Relaxed point defects in Sc3InS6 (C2/c)

Each is one defect in a periodic cell, named by the atoms that it adds and removes. Nearby atoms may have rearranged, and its site needn't be the most stable one. Unless it was free, the lattice is the bulk crystal's, which may come from another functional.

One S vacancy (In6S35Sc18, charge +2), relaxed in r2SCAN:
59
Lattice="-0.063 0 -10.5999 -0.0315 11.106 -5.3 11.1379 0 -5.2363" pbc="T T T"
Sc 8.312 6.49 -17.152
S 6.512 8.303 -17.151
S 10.087 8.315 -17.224
Sc 8.308 10.125 -17.219
S 10.082 4.577 -17.095
S 0.812 10.175 -14.662
S 8.337 6.504 -14.597
In 2.717 8.375 -14.582
S 8.283 10.058 -14.609
Sc 10.15 0.965 -14.52
S 8.34 2.787 -14.484
Sc 10.15 4.602 -14.51
S 4.51 6.504 -14.476
Sc 6.411 8.217 -14.545
In 10.218 8.287 -14.532
S 4.669 10.153 -14.491
In 4.581 2.667 -12.09
S 2.659 0.973 -11.995
S 10.07 0.972 -11.938
Sc 0.832 2.812 -11.91
Sc 8.3 2.808 -11.893
S 2.788 4.525 -11.938
S 10.176 4.58 -11.925
Sc 4.542 6.499 -11.898
S 2.776 8.327 -11.87
S 6.341 8.316 -11.94
Sc 4.555 10.163 -11.915
S 10.253 8.318 -11.823
S 6.469 0.952 -11.746
S 6.307 4.51 -11.745
S 0.807 2.788 -9.312
S 8.073 2.791 -9.28
Sc 6.651 4.89 -9.273
S 4.653 6.506 -9.31
Sc 2.746 8.289 -9.253
S 4.518 10.158 -9.349
Sc 6.659 0.695 -9.243
S 0.872 6.48 -9.2
S 8.36 6.587 -9.17
In 6.446 8.416 -9.237
Sc 10.246 8.355 -9.226
S 0.942 10.127 -9.207
S 8.396 10.148 -9.158
S 6.303 1.063 -6.775
S 6.47 4.601 -6.756
S 2.664 8.321 -6.665
S 2.841 1.045 -6.561
In 0.858 2.747 -6.609
In 8.317 2.753 -6.588
Sc 0.885 6.481 -6.621
Sc 0.877 10.162 -6.63
S 10.241 0.976 -6.487
S 2.714 4.579 -6.522
Sc 4.595 2.893 -6.367
Sc 2.697 0.919 -3.978
S 4.548 2.796 -3.984
S 0.94 6.536 -4.036
S 0.955 2.787 -3.909
Sc 2.686 4.659 -3.914

One Sc vacancy (In6S36Sc17, charge -3), relaxed in r2SCAN:
59
Lattice="-0.063 0 -10.5999 -0.0315 11.106 -5.3 11.1379 0 -5.2363" pbc="T T T"
Sc 8.353 6.545 -17.23
Sc 8.315 10.122 -17.186
S 10.107 4.57 -17.093
S 6.504 8.303 -17.128
S 10.101 8.357 -17.036
S 0.883 10.24 -14.727
S 8.268 6.444 -14.617
Sc 6.441 8.28 -14.557
S 8.143 10.17 -14.597
Sc 10.156 0.791 -14.512
S 8.398 2.763 -14.47
Sc 10.152 4.633 -14.515
S 4.489 6.566 -14.469
In 10.153 8.318 -14.522
In 2.532 8.35 -14.521
S 4.615 10.105 -14.459
S 2.673 0.992 -12.005
S 2.767 4.585 -11.988
S 6.371 8.312 -11.955
S 10.211 8.357 -12.009
S 10.103 0.981 -11.933
In 4.585 2.749 -11.898
Sc 0.868 2.814 -11.915
Sc 8.299 2.815 -11.885
S 10.201 4.568 -11.934
Sc 4.587 6.49 -11.903
Sc 4.582 10.145 -11.904
S 6.496 0.992 -11.789
S 6.402 4.588 -11.808
S 2.795 8.309 -11.848
S 0.774 2.766 -9.329
S 8.227 2.772 -9.268
S 4.677 6.568 -9.339
In 6.635 8.356 -9.275
S 4.554 10.102 -9.347
Sc 6.419 0.927 -9.242
S 4.663 2.81 -9.187
Sc 6.488 4.673 -9.208
S 0.897 6.445 -9.185
Sc 2.722 8.282 -9.245
S 1.025 10.172 -9.204
S 8.282 6.456 -9.142
S 8.29 10.241 -9.072
S 6.388 0.967 -6.668
S 2.664 8.301 -6.675
In 0.898 2.732 -6.646
In 8.332 2.733 -6.558
Sc 4.618 2.839 -6.596
S 2.704 4.567 -6.562
S 6.527 4.57 -6.63
Sc 0.819 6.541 -6.572
Sc 0.857 10.123 -6.613
S 2.841 0.97 -6.528
S 10.262 0.98 -6.49
S 0.941 6.458 -4.061
Sc 2.814 0.927 -3.953
S 4.566 2.815 -4.004
Sc 2.73 4.673 -3.987
S 1.004 2.766 -3.93

One interstitial S atom (In6S37Sc18, charge -2), loosely relaxed in r2SCAN:
61
Lattice="-0.063 0 -10.5999 -0.0315 11.106 -5.3 11.1379 0 -5.2363" pbc="T T T"
Sc 7.99 6.377 -17.152
S 9.937 8.26 -17.2
Sc 8.26 10.178 -17.17
S 10.201 4.63 -17.058
S 6.434 8.482 -17.13
S 8.243 6.534 -14.593
In 2.665 8.382 -14.555
S 0.772 10.109 -14.632
S 8.207 10.178 -14.602
S 8.422 2.738 -14.452
Sc 10.096 4.612 -14.547
S 4.473 6.58 -14.5
Sc 6.396 8.358 -14.54
In 10.098 8.376 -14.522
S 4.574 10.17 -14.525
Sc 10.19 0.979 -14.425
S 2.705 1.015 -11.97
S 2.769 4.636 -11.965
Sc 4.592 6.541 -11.961
S 6.331 8.406 -11.97
Sc 4.506 10.274 -11.963
S 10.099 0.955 -11.883
In 4.613 2.81 -11.887
Sc 8.25 2.865 -11.933
S 10.126 4.632 -11.933
S 2.741 8.366 -11.92
S 6.482 0.983 -11.85
Sc 0.896 2.908 -11.824
S 6.389 4.648 -11.76
S 10.263 8.356 -11.808
S 4.551 6.668 -9.497
S 8.194 2.773 -9.413
Sc 2.678 8.322 -9.352
S 4.49 10.179 -9.378
Sc 6.369 1.004 -9.269
S 0.801 2.819 -9.265
S 4.621 2.83 -9.191
S 0.78 6.561 -9.203
Sc 10.141 8.275 -9.172
In 6.422 8.45 -9.25
S 0.929 10.178 -9.166
S 8.41 10.167 -9.15
S 8.189 6.565 -9.134
Sc 6.364 4.681 -9.042
In 8.699 2.291 -6.903
S 5.301 5.629 -6.928
S 6.315 0.937 -6.736
S 2.72 8.226 -6.698
Sc 4.741 3.073 -6.577
S 7.088 4.031 -6.587
Sc 0.839 6.472 -6.632
Sc 1.057 10.08 -6.607
S 2.833 1.106 -6.482
In 0.778 2.731 -6.507
S 2.534 4.529 -6.497
S 10.517 0.834 -6.389
S 4.538 2.877 -3.974
S 0.897 6.533 -4.043
Sc 2.782 1.005 -3.949
Sc 2.712 4.654 -3.937
S 0.952 2.799 -3.827

One interstitial S atom (In6S37Sc18, charge -1, atomic moments summing to 0.7 μB), relaxed in r2SCAN:
61
Lattice="-0.063 0 -10.5999 -0.0315 11.106 -5.3 11.1379 0 -5.2363" pbc="T T T"
Sc 8.378 6.504 -17.154
S 10.084 8.367 -17.21
Sc 8.251 10.197 -17.172
S 10.148 4.565 -17.068
S 6.534 8.349 -17.141
S 8.353 6.588 -14.586
Sc 6.417 8.321 -14.552
In 2.686 8.372 -14.574
S 0.79 10.133 -14.639
S 8.202 10.18 -14.605
Sc 10.175 0.967 -14.477
S 8.409 2.766 -14.464
Sc 10.136 4.607 -14.503
S 4.494 6.543 -14.524
In 10.142 8.43 -14.489
S 4.61 10.149 -14.515
S 2.708 0.983 -11.973
S 2.748 4.632 -11.971
Sc 4.577 6.529 -11.979
S 6.345 8.378 -11.971
S 10.064 0.964 -11.905
In 4.59 2.797 -11.91
Sc 8.253 2.857 -11.919
S 10.106 4.626 -11.919
S 2.751 8.367 -11.927
Sc 4.53 10.228 -11.948
S 6.489 0.979 -11.845
Sc 0.913 2.833 -11.834
S 6.376 4.635 -11.786
S 10.249 8.359 -11.801
S 4.55 6.647 -9.507
S 4.507 10.162 -9.364
Sc 6.391 0.99 -9.269
S 0.8 2.801 -9.265
S 8.173 2.822 -9.324
Sc 2.682 8.316 -9.339
In 6.44 8.428 -9.259
S 4.63 2.792 -9.227
S 0.802 6.556 -9.207
Sc 10.173 8.31 -9.217
S 0.94 10.184 -9.179
Sc 6.369 4.674 -9.135
S 8.226 6.561 -9.126
S 8.399 10.166 -9.148
S 5.21 5.415 -7.062
In 8.537 2.462 -6.782
S 6.329 0.995 -6.715
S 2.691 8.256 -6.69
Sc 4.615 2.952 -6.611
Sc 0.832 6.476 -6.636
Sc 0.994 10.128 -6.602
S 2.81 1.049 -6.497
In 0.746 2.695 -6.506
S 2.468 4.485 -6.493
S 10.425 0.889 -6.43
S 6.872 4.407 -6.291
S 4.525 2.861 -3.989
S 0.904 6.539 -4.047
Sc 2.787 0.993 -3.947
Sc 2.686 4.632 -3.935
S 0.941 2.773 -3.827

One interstitial Sc atom (In6S36Sc19, charge +3), loosely relaxed in r2SCAN:
61
Lattice="-0.063 0 -10.5999 -0.0315 11.106 -5.3 11.1379 0 -5.2363" pbc="T T T"
Sc 8.267 6.423 -17.222
S 10.014 8.287 -17.244
S 6.4 8.379 -17.189
Sc 4.518 10.153 -17.222
Sc 8.338 10.168 -17.199
S 10.073 4.579 -17.117
S 8.293 6.508 -14.655
S 0.751 10.123 -14.681
S 4.594 10.13 -14.586
S 8.179 10.126 -14.644
Sc 10.119 0.952 -14.538
S 8.325 2.778 -14.5
Sc 10.118 4.608 -14.534
S 4.444 6.569 -14.499
Sc 6.441 8.235 -14.547
In 10.115 8.365 -14.537
In 2.548 8.299 -14.421
S 2.704 0.907 -12.007
S 10.057 0.983 -11.966
S 2.693 4.629 -11.98
S 10.167 4.583 -11.951
S 6.319 8.37 -12.007
Sc 0.808 2.856 -11.921
In 4.544 2.891 -11.92
Sc 8.296 2.855 -11.926
S 6.404 4.623 -11.854
Sc 4.55 6.488 -11.927
Sc 4.548 10.214 -11.923
S 6.395 0.913 -11.835
S 10.219 8.286 -11.846
S 2.778 8.368 -11.845
S 4.656 6.565 -9.355
In 6.551 8.299 -9.427
S 0.774 2.78 -9.349
S 8.228 2.784 -9.333
Sc 6.434 4.617 -9.257
Sc 2.661 8.239 -9.304
S 4.511 10.129 -9.259
Sc 6.477 0.984 -9.212
S 4.656 2.787 -9.235
S 0.801 6.513 -9.197
S 8.299 6.473 -9.19
Sc 10.146 8.281 -9.241
S 0.923 10.127 -9.207
S 8.349 10.125 -9.169
S 6.358 0.96 -6.672
In 0.858 2.747 -6.65
S 6.485 4.585 -6.676
S 2.702 8.377 -6.665
Sc 0.762 10.167 -6.651
S 2.797 0.962 -6.567
In 8.298 2.747 -6.597
Sc 4.578 2.84 -6.618
S 2.672 4.584 -6.558
Sc 0.832 6.426 -6.627
S 10.242 0.985 -6.51
S 0.86 6.473 -4.063
Sc 2.686 0.983 -4.028
S 4.507 2.79 -4.006
Sc 2.727 4.619 -3.975
S 0.937 2.784 -3.913

S in place of one Sc atom (In6S37Sc17, charge +1), loosely relaxed in r2SCAN:
60
Lattice="-0.063 0 -10.5999 -0.0315 11.106 -5.3 11.1379 0 -5.2363" pbc="T T T"
Sc 8.27 6.481 -17.199
S 10.044 8.315 -17.203
Sc 8.226 10.113 -17.236
S 10.101 4.578 -17.064
S 6.467 8.28 -17.135
S 8.306 6.495 -14.594
Sc 6.411 8.302 -14.552
S 0.805 10.105 -14.641
S 8.229 10.138 -14.65
S 10.153 1.274 -14.521
S 8.498 2.627 -14.498
Sc 10.149 4.779 -14.516
S 4.499 6.536 -14.48
In 2.662 8.371 -14.535
In 10.152 8.38 -14.519
S 4.639 10.143 -14.471
S 10.087 1.024 -12.097
S 2.645 0.985 -11.985
Sc 0.882 2.849 -12.013
S 2.756 4.575 -11.962
S 10.211 4.577 -11.966
S 6.369 8.315 -11.967
In 4.584 2.729 -11.9
Sc 4.587 6.5 -11.903
Sc 4.582 10.151 -11.902
S 6.52 0.985 -11.809
Sc 8.289 2.847 -11.787
S 6.413 4.575 -11.83
S 2.797 8.312 -11.838
S 10.261 8.317 -11.836
S 0.665 2.629 -9.301
S 8.265 2.766 -9.284
S 4.672 6.536 -9.327
Sc 2.756 8.3 -9.256
In 6.51 8.372 -9.267
S 4.528 10.141 -9.334
Sc 6.432 0.921 -9.243
S 4.674 2.797 -9.196
Sc 6.451 4.647 -9.225
S 0.855 6.497 -9.211
S 8.31 6.481 -9.155
Sc 10.185 8.317 -9.22
S 0.944 10.142 -9.153
S 8.364 10.105 -9.161
S 6.413 0.964 -6.676
In 8.343 2.73 -6.683
S 2.703 8.281 -6.67
Sc 4.618 2.799 -6.598
S 2.693 4.551 -6.552
S 6.536 4.552 -6.638
Sc 0.899 6.483 -6.605
Sc 0.949 10.113 -6.567
S 2.813 0.967 -6.518
In 0.885 2.725 -6.517
S 10.276 1.023 -6.329
Sc 2.804 0.921 -3.952
S 4.562 2.801 -3.997
Sc 2.781 4.647 -3.968
S 0.922 6.483 -4.049
S 0.966 2.767 -3.913

S in place of one Sc atom (In6S37Sc17, charge -1), loosely relaxed in r2SCAN:
60
Lattice="-0.063 0 -10.5999 -0.0315 11.106 -5.3 11.1379 0 -5.2363" pbc="T T T"
Sc 8.321 6.535 -17.184
S 10.091 4.587 -17.097
S 6.517 8.353 -17.117
Sc 8.329 10.165 -17.005
S 10.088 8.368 -16.921
S 0.606 10.095 -14.708
S 8.216 6.393 -14.609
In 2.686 8.247 -14.58
Sc 10.142 1.071 -14.518
S 8.334 2.786 -14.482
Sc 10.143 4.662 -14.516
S 4.554 6.471 -14.482
In 10.141 8.232 -14.517
Sc 6.42 8.264 -14.522
S 4.532 10.079 -14.472
S 8.083 10.182 -14.526
S 10.189 8.363 -12.114
S 2.624 0.954 -11.969
S 2.752 4.572 -11.991
S 10.102 1.014 -11.946
In 4.569 2.735 -11.902
Sc 0.855 2.835 -11.934
Sc 8.284 2.838 -11.873
S 10.188 4.588 -11.935
Sc 4.572 6.466 -11.904
S 2.79 8.295 -11.878
S 6.349 8.297 -11.93
Sc 4.569 10.14 -11.904
S 6.514 0.958 -11.835
S 6.388 4.575 -11.804
Sc 6.373 0.936 -9.261
S 0.81 2.785 -9.319
S 8.201 2.762 -9.287
S 4.587 6.473 -9.326
Sc 2.718 8.263 -9.282
S 4.607 10.079 -9.335
S 1.057 10.183 -9.28
S 4.626 2.792 -9.207
Sc 6.455 4.644 -9.215
S 0.928 6.393 -9.201
In 6.453 8.252 -9.218
S 10.17 8.767 -9.218
S 8.232 6.498 -9.132
S 8.536 10.099 -9.091
Sc 0.811 10.161 -6.798
S 6.374 0.963 -6.686
S 2.625 8.352 -6.69
In 0.893 2.76 -6.588
Sc 4.603 2.828 -6.602
In 8.309 2.758 -6.614
S 6.5 4.576 -6.644
Sc 0.823 6.532 -6.625
S 2.827 0.964 -6.518
S 10.236 1.01 -6.487
S 2.705 4.575 -6.549
S 0.966 6.496 -4.081
S 4.575 2.793 -3.994
Sc 2.745 4.643 -3.981
Sc 2.832 0.935 -3.944
S 1.002 2.758 -3.913

S in place of one Sc atom (In6S37Sc17, charge -3), loosely relaxed in r2SCAN:
60
Lattice="-0.063 0 -10.5999 -0.0315 11.106 -5.3 11.1379 0 -5.2363" pbc="T T T"
Sc 8.027 10.06 -17.382
S 9.961 8.333 -17.299
Sc 8.257 6.415 -17.215
S 6.361 8.155 -17.175
S 10.074 4.572 -17.128
S 8.194 10.157 -14.789
Sc 10.106 4.624 -14.551
S 8.356 6.62 -14.643
Sc 6.406 8.283 -14.598
In 2.645 8.351 -14.598
In 10.149 8.449 -14.593
S 0.85 10.049 -14.644
S 4.484 6.544 -14.526
S 4.658 10.138 -14.491
S 8.098 3.18 -14.449
S 9.715 0.679 -12.893
S 2.665 0.972 -12.017
Sc 8.474 2.666 -11.95
S 2.774 4.601 -12.008
S 10.21 4.663 -12.015
S 6.366 8.272 -12.026
Sc 0.803 2.778 -11.918
In 4.57 2.755 -11.91
Sc 4.602 6.435 -11.947
S 2.817 8.286 -11.875
S 10.23 8.357 -11.863
Sc 4.594 10.136 -11.925
S 6.444 0.988 -11.828
S 6.406 4.55 -11.812
S 10.606 1.339 -11.155
S 0.825 2.943 -9.424
S 4.638 6.492 -9.363
S 4.493 10.125 -9.369
Sc 6.469 0.955 -9.266
S 8.213 2.75 -9.296
Sc 6.519 4.551 -9.263
S 0.801 6.586 -9.253
In 6.452 8.237 -9.308
Sc 2.734 8.287 -9.273
Sc 10.158 8.346 -9.269
S 8.179 9.976 -9.316
S 4.663 2.779 -9.195
S 8.32 6.414 -9.177
S 0.97 10.126 -9.178
In 1.07 2.887 -6.994
S 6.423 0.928 -6.688
S 6.561 4.505 -6.683
Sc 0.846 6.511 -6.674
S 2.652 8.319 -6.704
S 2.907 0.964 -6.567
S 10.288 0.958 -6.621
Sc 4.668 2.798 -6.6
S 2.788 4.64 -6.566
Sc 0.848 10.232 -6.559
In 8.406 2.597 -6.281
S 0.883 6.468 -4.105
Sc 2.742 0.963 -4.001
S 4.53 2.796 -4.025
Sc 2.726 4.629 -3.963
S 1.034 2.831 -3.873

S in place of one Sc atom (In6S37Sc17, charge -2, atomic moments summing to 0.7 μB), loosely relaxed in r2SCAN:
60
Lattice="-0.063 0 -10.5999 -0.0315 11.106 -5.3 11.1379 0 -5.2363" pbc="T T T"
Sc 7.998 10.068 -17.398
S 9.953 8.385 -17.284
Sc 8.272 6.438 -17.215
S 6.36 8.164 -17.182
S 10.084 4.579 -17.118
S 8.186 10.138 -14.797
S 8.337 6.555 -14.646
Sc 6.4 8.269 -14.599
In 2.635 8.361 -14.593
In 10.134 8.432 -14.576
S 0.831 10.052 -14.644
Sc 10.183 4.631 -14.543
S 4.475 6.547 -14.524
S 4.655 10.136 -14.488
S 8.242 2.961 -14.421
S 9.68 0.76 -13.025
S 2.664 0.967 -12.012
S 2.769 4.605 -12.004
S 10.228 4.635 -11.998
S 6.367 8.27 -12.028
Sc 0.811 2.772 -11.935
In 4.548 2.757 -11.887
Sc 8.378 2.765 -11.872
Sc 4.581 6.454 -11.948
S 2.808 8.295 -11.872
S 10.223 8.346 -11.864
Sc 4.593 10.132 -11.922
S 6.45 1.005 -11.808
S 6.408 4.556 -11.796
S 10.548 1.324 -11.278
S 0.871 2.961 -9.428
S 4.625 6.486 -9.36
S 4.505 10.126 -9.365
S 8.214 2.757 -9.268
S 0.8 6.591 -9.255
In 6.45 8.225 -9.33
Sc 2.729 8.308 -9.276
Sc 10.151 8.333 -9.27
S 8.175 9.966 -9.327
Sc 6.455 0.936 -9.243
S 4.664 2.776 -9.176
Sc 6.488 4.57 -9.228
S 8.317 6.401 -9.175
S 0.954 10.143 -9.193
In 1.114 2.89 -6.987
S 6.429 0.928 -6.675
Sc 0.862 6.52 -6.666
S 2.651 8.329 -6.706
S 2.902 0.967 -6.559
S 10.29 0.962 -6.595
Sc 4.668 2.795 -6.576
S 6.58 4.501 -6.632
S 2.813 4.659 -6.564
Sc 0.84 10.226 -6.566
In 8.417 2.614 -6.425
S 0.876 6.469 -4.103
Sc 2.76 0.957 -3.988
S 4.549 2.803 -4.004
Sc 2.725 4.629 -3.963
S 1.034 2.813 -3.899

S in place of one In atom (In5S37Sc18, charge +1), loosely relaxed in r2SCAN:
60
Lattice="-0.063 0 -10.5999 -0.0315 11.106 -5.3 11.1379 0 -5.2363" pbc="T T T"
Sc 8.266 6.475 -17.176
S 10.091 4.579 -17.062
S 6.496 8.294 -17.095
S 10.052 8.266 -17.139
Sc 8.292 10.144 -17.087
S 0.697 10.035 -14.803
In 2.714 8.375 -14.599
S 8.149 10.157 -14.579
Sc 10.141 0.887 -14.532
S 8.339 2.751 -14.489
Sc 10.154 4.448 -14.507
S 4.545 6.542 -14.497
Sc 6.377 8.416 -14.513
S 4.578 10.184 -14.48
S 8.505 6.615 -14.444
S 10.129 7.969 -14.201
S 10.18 8.287 -12.141
S 2.66 0.982 -11.989
S 10.103 0.963 -11.963
S 2.759 4.599 -11.973
Sc 0.867 2.822 -11.94
In 4.6 2.764 -11.898
Sc 8.295 2.802 -11.868
S 10.217 4.578 -11.946
Sc 4.59 6.51 -11.913
S 2.799 8.334 -11.885
S 6.366 8.339 -11.929
Sc 4.585 10.188 -11.91
S 6.511 0.973 -11.811
S 6.422 4.607 -11.815
S 0.822 2.741 -9.317
S 8.243 2.806 -9.289
S 4.615 6.541 -9.33
Sc 2.773 8.412 -9.307
S 1.023 10.179 -9.259
S 4.582 10.172 -9.337
Sc 6.46 0.954 -9.242
S 4.664 2.82 -9.194
Sc 6.439 4.629 -9.237
S 0.63 6.627 -9.247
In 6.453 8.368 -9.208
S 8.291 6.52 -9.144
S 8.427 10.072 -9.112
Sc 10.179 8.218 -8.942
Sc 0.917 10.226 -6.784
S 6.403 0.984 -6.665
S 2.626 8.303 -6.713
In 0.883 2.712 -6.586
In 8.342 2.728 -6.621
Sc 4.63 2.821 -6.6
S 2.705 4.589 -6.557
S 6.538 4.598 -6.631
Sc 0.943 6.414 -6.596
S 2.837 0.991 -6.536
S 10.266 0.973 -6.503
S 0.944 6.516 -4.079
Sc 2.793 0.964 -3.964
S 4.587 2.822 -4.003
S 1.003 2.813 -3.916
Sc 2.81 4.626 -3.949

Sc in place of one S atom (In6S35Sc19, charge +1), loosely relaxed in r2SCAN:
60
Lattice="-0.063 0 -10.5999 -0.0315 11.106 -5.3 11.1379 0 -5.2363" pbc="T T T"
S 10.087 8.366 -17.277
Sc 8.191 10.164 -17.279
S 10.144 4.635 -17.18
Sc 8.346 6.519 -17.219
S 6.477 8.262 -17.198
S 8.359 6.571 -14.662
S 8.265 10.101 -14.682
S 0.796 10.181 -14.691
Sc 10.017 0.901 -14.637
S 8.316 2.811 -14.639
Sc 10.068 4.672 -14.574
Sc 6.434 8.263 -14.59
In 2.733 8.383 -14.614
In 10.248 8.376 -14.609
S 4.553 6.53 -14.515
S 4.679 10.17 -14.49
S 9.925 0.929 -12.089
Sc 8.18 2.797 -12.072
Sc 0.882 2.826 -12.011
S 10.084 4.667 -12.023
S 6.455 8.26 -11.987
S 2.632 0.952 -11.941
S 2.728 4.636 -11.926
Sc 4.592 6.465 -11.947
S 10.288 8.308 -11.882
S 2.871 8.385 -11.917
Sc 4.752 10.128 -11.907
S 6.451 0.934 -11.849
S 6.329 4.564 -11.832
In 4.477 2.764 -10.958
S 0.649 2.792 -9.477
Sc 6.612 0.802 -9.352
S 8.186 2.795 -9.446
Sc 6.654 4.809 -9.375
S 4.663 6.466 -9.36
S 0.88 6.496 -9.254
Sc 2.774 8.286 -9.311
In 6.477 8.317 -9.274
Sc 10.271 8.317 -9.263
S 4.605 10.093 -9.342
S 1.024 10.164 -9.261
S 8.386 6.546 -9.223
S 8.383 10.081 -9.248
Sc 2.727 2.758 -8.194
S 6.542 1.037 -6.804
In 8.474 2.772 -6.811
S 6.631 4.605 -6.819
Sc 0.882 6.471 -6.683
S 2.69 8.297 -6.713
Sc 0.925 10.166 -6.675
S 10.286 0.956 -6.599
S 3.24 1.07 -6.455
S 3.089 4.576 -6.534
In 0.586 2.693 -6.399
Sc 5.016 2.875 -5.962
S 0.996 6.507 -4.114
S 1.087 2.777 -3.904
Sc 2.826 4.629 -3.872
Sc 2.899 0.935 -3.838
S 4.609 2.799 -3.629

Sc in place of one S atom (In6S35Sc19, charge +3), relaxed in r2SCAN:
60
Lattice="-0.063 0 -10.5999 -0.0315 11.106 -5.3 11.1379 0 -5.2363" pbc="T T T"
Sc 8.32 6.526 -17.171
S 10.097 8.359 -17.229
Sc 8.283 10.207 -17.198
S 10.101 4.605 -17.094
S 6.513 8.334 -17.145
S 0.836 10.203 -14.664
Sc 10.029 0.973 -14.565
S 8.349 6.543 -14.6
In 2.762 8.194 -14.624
Sc 6.469 8.251 -14.562
In 10.224 8.358 -14.568
S 8.263 10.112 -14.61
S 8.37 2.85 -14.536
Sc 10.149 4.685 -14.519
S 4.604 6.471 -14.515
S 4.55 10.231 -14.528
S 10.109 1.019 -12.003
Sc 8.22 2.807 -11.953
Sc 0.823 2.871 -11.952
S 10.164 4.617 -11.962
S 6.379 8.343 -11.98
S 2.606 0.934 -11.908
S 2.774 4.57 -11.948
Sc 4.584 6.483 -11.923
S 2.82 8.352 -11.918
Sc 4.627 10.156 -11.899
S 6.51 0.956 -11.842
S 6.345 4.576 -11.777
S 10.228 8.317 -11.809
In 4.517 2.906 -10.865
Sc 6.634 0.847 -9.354
S 4.541 10.149 -9.358
Sc 2.635 0.854 -9.324
S 0.887 2.733 -9.319
S 8.17 2.83 -9.335
Sc 6.674 4.876 -9.308
S 4.673 6.523 -9.33
Sc 2.75 8.282 -9.293
S 0.869 6.511 -9.218
S 8.388 6.599 -9.17
Sc 10.234 8.307 -9.21
In 6.467 8.404 -9.237
S 8.412 10.137 -9.174
S 0.991 10.167 -9.249
S 6.326 1.072 -6.827
S 6.515 4.634 -6.768
S 2.857 1.061 -6.71
S 2.65 8.349 -6.671
Sc 0.807 10.151 -6.719
In 8.323 2.768 -6.644
Sc 0.887 6.486 -6.629
S 10.234 1.005 -6.517
In 0.79 2.808 -6.459
S 2.689 4.561 -6.54
Sc 4.659 2.939 -6.358
S 4.568 2.768 -3.963
S 0.946 6.497 -4.036
Sc 2.848 0.947 -3.902
S 1.02 2.737 -3.879
Sc 2.807 4.59 -3.913

Sc in place of one S atom (In6S35Sc19, charge +5), loosely relaxed in r2SCAN:
60
Lattice="-0.063 0 -10.5999 -0.0315 11.106 -5.3 11.1379 0 -5.2363" pbc="T T T"
Sc 8.318 6.526 -17.157
S 10.104 8.346 -17.233
Sc 8.315 10.147 -17.202
S 10.123 4.623 -17.064
S 6.509 8.342 -17.134
S 0.791 10.175 -14.656
S 8.344 6.516 -14.593
In 2.778 8.2 -14.603
Sc 6.461 8.213 -14.562
In 10.229 8.288 -14.556
S 8.305 10.064 -14.6
Sc 9.988 0.993 -14.531
S 8.339 2.862 -14.488
Sc 10.142 4.682 -14.49
S 4.595 6.454 -14.5
S 4.575 10.282 -14.494
In 4.72 2.801 -12.136
S 10.088 1 -11.958
S 6.378 8.369 -11.976
S 2.672 0.985 -11.854
Sc 8.314 2.848 -11.882
Sc 0.802 2.866 -11.922
S 2.847 4.509 -11.916
S 10.167 4.642 -11.922
Sc 4.589 6.534 -11.906
S 2.814 8.359 -11.906
Sc 4.621 10.163 -11.869
S 6.419 4.628 -11.794
S 10.225 8.316 -11.804
S 6.463 1.01 -11.723
Sc 2.547 0.765 -9.267
S 0.889 2.712 -9.286
S 8.155 2.851 -9.282
Sc 6.659 4.9 -9.297
S 4.67 6.528 -9.316
Sc 2.762 8.282 -9.264
S 4.519 10.187 -9.328
Sc 6.775 0.778 -9.232
S 0.89 6.485 -9.201
S 8.361 6.588 -9.17
Sc 10.182 8.281 -9.21
In 6.443 8.418 -9.219
S 8.389 10.146 -9.156
S 0.964 10.152 -9.247
S 6.311 1.12 -6.792
S 6.503 4.657 -6.763
S 2.856 1.097 -6.687
Sc 0.79 10.132 -6.721
In 8.34 2.804 -6.597
Sc 0.897 6.504 -6.614
S 2.652 8.365 -6.648
S 10.244 1.001 -6.483
In 0.774 2.819 -6.454
S 2.689 4.57 -6.506
Sc 4.667 2.997 -6.369
Sc 2.731 0.881 -3.967
S 4.539 2.737 -3.997
S 0.935 6.512 -4.012
S 0.993 2.742 -3.865
Sc 2.714 4.651 -3.9

Sc in place of one S atom (In6S35Sc19, charge +2, atomic moments summing to 0.7 μB), loosely relaxed in r2SCAN:
60
Lattice="-0.063 0 -10.5999 -0.0315 11.106 -5.3 11.1379 0 -5.2363" pbc="T T T"
S 10.103 8.351 -17.27
Sc 8.242 10.156 -17.258
S 10.134 4.621 -17.155
Sc 8.343 6.521 -17.211
S 6.498 8.283 -17.198
S 8.266 10.104 -14.667
S 0.803 10.177 -14.689
Sc 10.039 0.889 -14.611
S 8.34 2.807 -14.603
Sc 10.068 4.695 -14.564
S 8.357 6.566 -14.645
Sc 6.43 8.264 -14.599
In 2.731 8.373 -14.624
In 10.247 8.378 -14.601
S 4.544 6.513 -14.532
S 4.673 10.181 -14.502
S 10.015 0.958 -12.049
Sc 0.873 2.828 -11.989
Sc 8.194 2.798 -12.036
S 10.15 4.639 -11.991
S 6.431 8.277 -11.997
S 6.486 0.931 -11.854
S 2.629 0.965 -11.936
S 2.728 4.625 -11.934
Sc 4.593 6.475 -11.948
S 10.282 8.311 -11.879
S 2.849 8.369 -11.93
Sc 4.704 10.119 -11.922
S 6.362 4.579 -11.835
In 4.543 2.769 -11.047
S 0.678 2.798 -9.416
S 8.176 2.798 -9.41
Sc 6.648 4.817 -9.363
S 4.663 6.465 -9.36
S 4.594 10.11 -9.357
Sc 6.616 0.799 -9.349
S 0.877 6.502 -9.261
Sc 2.77 8.289 -9.325
In 6.474 8.334 -9.275
Sc 10.273 8.314 -9.26
S 1.024 10.171 -9.258
S 8.378 6.552 -9.213
S 8.397 10.097 -9.23
Sc 2.843 2.686 -8.364
S 6.484 1.03 -6.797
In 8.442 2.769 -6.768
S 6.585 4.615 -6.801
Sc 0.892 6.502 -6.692
S 2.697 8.305 -6.723
Sc 0.917 10.168 -6.671
S 10.28 0.972 -6.568
S 2.949 4.481 -6.617
S 3.121 1.078 -6.502
In 0.626 2.738 -6.364
Sc 4.984 2.873 -5.983
S 0.995 6.497 -4.123
S 1.07 2.766 -3.911
Sc 2.816 4.634 -3.864
Sc 2.896 0.924 -3.829
S 4.604 2.802 -3.658
